Relaxed structures: Zn3InFeO6

In Zn3InFeO6, every In atom was replaced by Ga or Tl. Each began in the structure of Zn3InFeO6, and the atoms and the lattice relaxed within its symmetry.

Zn3InFeO6 (R3m), spin-polarized, relaxed in r2SCAN (VASP) (doubtful):
{"group": "R3m", "cell": {"a": 3.308, "c": 41.676}, "sites": [["Fe", "3a", 0, 0, 0.6039], ["In", "3a", 0, 0, 0.7397], ["O", "3a", 0, 0, 0.047], ["O", "3a", 0, 0, 0.4321], ["O", "3a", 0, 0, 0.5552], ["O", "3a", 0, 0, 0.6523], ["O", "3a", 0, 0, 0.8269], ["O", "3a", 0, 0, 0.937], ["Zn", "3a", 0, 0, 0.0001], ["Zn", "3a", 0, 0, 0.4793], ["Zn", "3a", 0, 0, 0.8743]]}

Zn3TlFeO6 (R3m), spin-polarized, relaxed in r2SCAN (VASP) (doubtful):
{"group": "R3m", "cell": {"a": 3.349, "c": 41.903}, "sites": [["Fe", "3a", 0, 0, 0.6033], ["O", "3a", 0, 0, 0.0448], ["O", "3a", 0, 0, 0.4345], ["O", "3a", 0, 0, 0.5551], ["O", "3a", 0, 0, 0.651], ["O", "3a", 0, 0, 0.828], ["O", "3a", 0, 0, 0.9363], ["Tl", "3a", 0, 0, 0.7399], ["Zn", "3a", 0, 0, 0.4813], ["Zn", "3a", 0, 0, 0.8752], ["Zn", "3a", 0, 0, 0.9984]]}

Zn3GaFeO6 (R3m), held on the lattice of Zn3InFeO6, spin-polarized, relaxed in PBEsol (Quantum ESPRESSO):
{"group": "R3m", "cell": {"a": 3.264, "c": 41.176}, "sites": [["Fe", "3a", 0, 0, 0.3954], ["Ga", "3a", 0, 0, 0.261], ["O", "3a", 0, 0, 0.0621], ["O", "3a", 0, 0, 0.1733], ["O", "3a", 0, 0, 0.3483], ["O", "3a", 0, 0, 0.4426], ["O", "3a", 0, 0, 0.5714], ["O", "3a", 0, 0, 0.9509], ["Zn", "3a", 0, 0, 0.1249], ["Zn", "3a", 0, 0, 0.523], ["Zn", "3a", 0, 0, 0.9992]]}
